Relaxed surfaces of Co2AlB2 (Cmmm)

Miller indices refer to the conventional cell with roughly a = 3.0 Å, b = 11.2 Å, c = 2.7 Å. A slab's termination, or an adsorbate's site, needn't be the most stable one. Unless it was free, the lattice is the bulk crystal's, which may come from another functional.

A (111) slab (12 Al, 24 B and 24 Co atoms), relaxed in r2SCAN with the first 20 atoms held:
60
Lattice="6.389 0 0 2.7862 7.0966 0 0 0 24.5762" pbc="T T F"
B 1.907 1.518 10.91
B 6.494 5.066 10.91
Co 3.409 0.046 11.03
Co 1.607 3.594 11.03
Al 3.946 2.549 11.313
Al 8.533 6.097 11.313
Co 6.285 1.504 11.596
Co 4.483 5.052 11.596
B 1.397 0.032 11.716
B 5.985 3.58 11.716
B 7.181 2.959 12.86
B 5.38 6.507 12.86
Co 2.294 1.487 12.98
Co 6.881 5.035 12.98
Al 4.633 0.442 13.263
Al 2.831 3.99 13.263
Co 5.17 2.945 13.546
Co 3.369 6.493 13.546
B 6.672 1.473 13.666
B 4.87 5.022 13.666
B 2.486 2.099 6.997
B 7.073 5.648 6.997
Co 3.899 0.514 7.31
Al 4.471 3.028 7.333
Co 2.098 4.062 7.31
Al 2.67 6.576 7.333
B 1.892 0.578 7.547
B 6.479 4.127 7.547
Co 6.857 2.073 7.771
Co 5.055 5.621 7.771
B 3.031 0.044 8.951
B 7.619 3.592 8.951
Co 2.735 2.122 9.13
Co 7.322 5.67 9.13
Al 5.101 1.07 9.334
Al 3.299 4.618 9.334
Co 1.055 0.09 9.612
Co 5.642 3.638 9.612
B 7.087 2.127 9.773
B 5.286 5.675 9.773
B 1.491 0.864 14.804
B 6.079 4.413 14.804
Co 7.524 2.901 14.964
Co 5.722 6.45 14.964
Al 3.478 1.921 15.242
Al 8.065 5.47 15.242
Co 5.844 0.869 15.446
Co 4.043 4.417 15.446
B 5.547 2.947 15.625
B 3.746 6.495 15.625
Co 1.722 0.918 16.806
Co 6.31 4.466 16.806
B 6.687 2.412 17.029
B 4.885 5.961 17.029
Al 2.306 3.511 17.243
Al 6.894 7.059 17.243
Co 4.679 2.477 17.266
Co 2.878 6.025 17.266
B 6.093 0.891 17.58
B 4.291 4.44 17.58

A (041) slab (12 Al, 24 B and 24 Co atoms), relaxed in r2SCAN with the first 20 atoms held:
60
Lattice="5.904 0 0 1.4864 7.7443 0 0 0 24.3572" pbc="T T F"
B 1.471 6.595 10.877
B 4.423 6.595 10.877
Co 1.467 4.477 11.05
Co 4.419 4.477 11.05
Al 2.942 2.371 11.212
Al 5.894 2.371 11.212
Co 1.464 0.265 11.373
Co 4.416 0.265 11.373
B 2.946 5.891 11.546
B 5.898 5.891 11.546
B 2.937 0.69 12.811
B 5.889 0.69 12.811
Co 1.467 6.316 12.984
Co 4.419 6.316 12.984
Al 2.942 4.21 13.145
Al 5.894 4.21 13.145
Co 1.464 2.104 13.307
Co 4.416 2.104 13.307
B 2.946 7.73 13.48
B 5.898 7.73 13.48
B 1.469 2.763 7.089
B 4.421 2.763 7.089
Al 1.47 6.282 7.216
Al 4.422 6.282 7.216
Co 1.466 0.682 7.337
Co 4.418 0.681 7.337
B 2.946 2.02 7.28
B 5.898 2.02 7.28
Co 2.949 4.125 7.58
Co 5.901 4.125 7.58
B 1.471 4.69 8.909
B 4.423 4.69 8.91
Al 2.94 0.49 9.244
Al 5.892 0.49 9.244
Co 1.457 2.61 9.216
Co 4.409 2.61 9.216
Co 2.959 6.113 9.448
Co 5.911 6.113 9.448
B 2.944 3.988 9.627
B 5.896 3.988 9.627
B 2.939 2.593 14.73
B 5.891 2.593 14.73
Co 2.924 0.467 14.909
Co 5.876 0.467 14.909
Co 1.474 3.971 15.141
Co 4.426 3.971 15.141
Al 2.943 6.091 15.114
Al 5.895 6.091 15.114
B 1.46 1.891 15.448
B 4.412 1.891 15.448
Co 2.934 2.456 16.778
Co 5.887 2.456 16.778
Co 1.465 5.899 17.02
Co 4.417 5.899 17.02
Al 1.461 0.299 17.141
Al 4.413 0.299 17.141
B 2.937 4.561 17.077
B 5.889 4.561 17.077
B 1.462 3.818 17.268
B 4.415 3.818 17.269

A (061) slab (14 Al, 28 B and 28 Co atoms), relaxed in r2SCAN with the first 26 atoms held:
70
Lattice="5.904 0 0 1.4864 9.7765 0 0 0 24.3734" pbc="T T F"
B 1.471 1.946 10.442
B 4.423 1.946 10.442
Co 2.951 3.431 10.648
Co 5.903 3.431 10.648
Co 2.953 9.68 11.03
Co 5.905 9.68 11.03
B 2.946 1.389 11.237
B 5.898 1.389 11.237
Al 1.476 7.648 11.605
Al 4.428 7.648 11.605
B 1.471 4.131 11.973
B 4.423 4.131 11.973
Co 2.951 5.616 12.18
Co 5.903 5.616 12.18
Co 1.467 2.089 12.562
Co 4.419 2.089 12.562
B 2.946 3.574 12.768
B 5.898 3.574 12.768
Al 2.942 0.057 13.137
Al 5.894 0.057 13.137
B 1.471 6.316 13.505
B 4.423 6.316 13.505
Co 2.951 7.801 13.711
Co 5.903 7.801 13.711
Co 1.467 4.274 14.094
Co 4.419 4.274 14.094
Al 1.462 0.73 6.954
Al 4.414 0.73 6.954
B 2.952 7.231 7.5
B 5.904 7.231 7.5
Co 1.48 8.644 7.749
Co 4.432 8.644 7.749
B 1.477 6.544 7.802
B 4.429 6.544 7.803
Co 2.952 5.26 8.135
Co 5.904 5.26 8.135
Al 1.473 3.197 8.404
Al 4.425 3.196 8.404
B 2.956 9.433 8.946
B 5.908 9.433 8.946
Co 2.957 1.188 9.129
Co 5.909 1.188 9.129
Co 2.949 7.472 9.629
Co 5.901 7.472 9.629
B 1.478 8.906 9.765
B 4.43 8.906 9.765
Al 1.474 5.438 10.05
Al 4.426 5.438 10.05
B 2.946 5.775 14.333
B 5.898 5.775 14.333
Al 2.946 2.273 14.666
Al 5.898 2.273 14.666
B 1.476 8.564 15.016
B 4.428 8.564 15.016
Co 1.47 0.225 15.113
Co 4.422 0.225 15.113
Co 1.463 6.522 15.561
Co 4.415 6.522 15.561
B 2.951 8.012 15.883
B 5.903 8.012 15.883
Al 2.945 4.578 16.327
Al 5.897 4.578 16.327
Co 1.47 2.527 16.533
Co 4.422 2.527 16.533
B 2.945 1.291 16.944
B 5.897 1.291 16.944
Co 1.478 9.011 16.97
Co 4.43 9.011 16.97
B 1.469 0.582 17.219
B 4.421 0.582 17.218

A (131) slab (12 Al, 24 B and 24 Co atoms), relaxed in r2SCAN with the first 24 atoms held:
60
Lattice="7.1417 0 0 -3.4897 7.0714 0 0 0 23.8591" pbc="T T F"
Al 4.403 0.739 9.847
Al -0.913 4.274 9.847
B 0.756 0.161 10.511
B 2.582 3.697 10.511
Co -0.54 1.842 10.612
Co 1.286 5.377 10.612
Co 2.204 1.65 10.832
Co 4.03 5.186 10.832
B 0.907 3.33 10.933
B 2.733 6.866 10.933
Al 4.403 2.753 11.597
Al -0.913 6.289 11.597
B 0.756 2.175 12.262
B 2.582 5.711 12.262
Co 4.775 0.32 12.362
Co -0.54 3.856 12.362
Co 0.378 0.128 12.583
Co 2.204 3.664 12.583
B 6.223 1.809 12.683
B 0.907 5.345 12.683
Al 2.577 1.231 13.348
Al 4.403 4.767 13.348
B 6.072 0.653 14.013
B 0.756 4.189 14.013
B 4.477 3.087 7.027
B -0.839 6.622 7.027
Co 1.425 1.18 7.287
B 2.825 2.738 7.301
Co 3.251 4.715 7.287
B -2.491 6.274 7.301
Co 3.93 1.073 7.524
Co -1.386 4.609 7.524
Al -0.892 2.186 7.904
Al 0.934 5.722 7.904
Co 1.35 3.423 8.713
Co 3.176 6.959 8.713
B 2.6 1.715 8.807
B 4.426 5.251 8.807
Co 4.01 3.206 9.148
Co -1.305 6.742 9.148
B 0.883 1.393 9.192
B 2.709 4.929 9.192
Co 4.758 2.324 14.123
Co -0.557 5.859 14.123
Co 0.334 2.165 14.319
Co 2.16 5.701 14.319
B 4.388 0.278 14.45
B -0.928 3.814 14.45
Al 2.641 3.326 15.2
Al -2.675 6.862 15.2
Co 3.063 0.9 15.784
Co 4.889 4.436 15.784
Co 5.733 0.755 15.942
Co 0.418 4.291 15.942
B -1.057 2.801 16.056
B 0.769 6.337 16.056
B 4.41 2.394 16.217
B -0.905 5.93 16.217
Al 0.907 1.934 16.76
Al 2.733 5.47 16.76
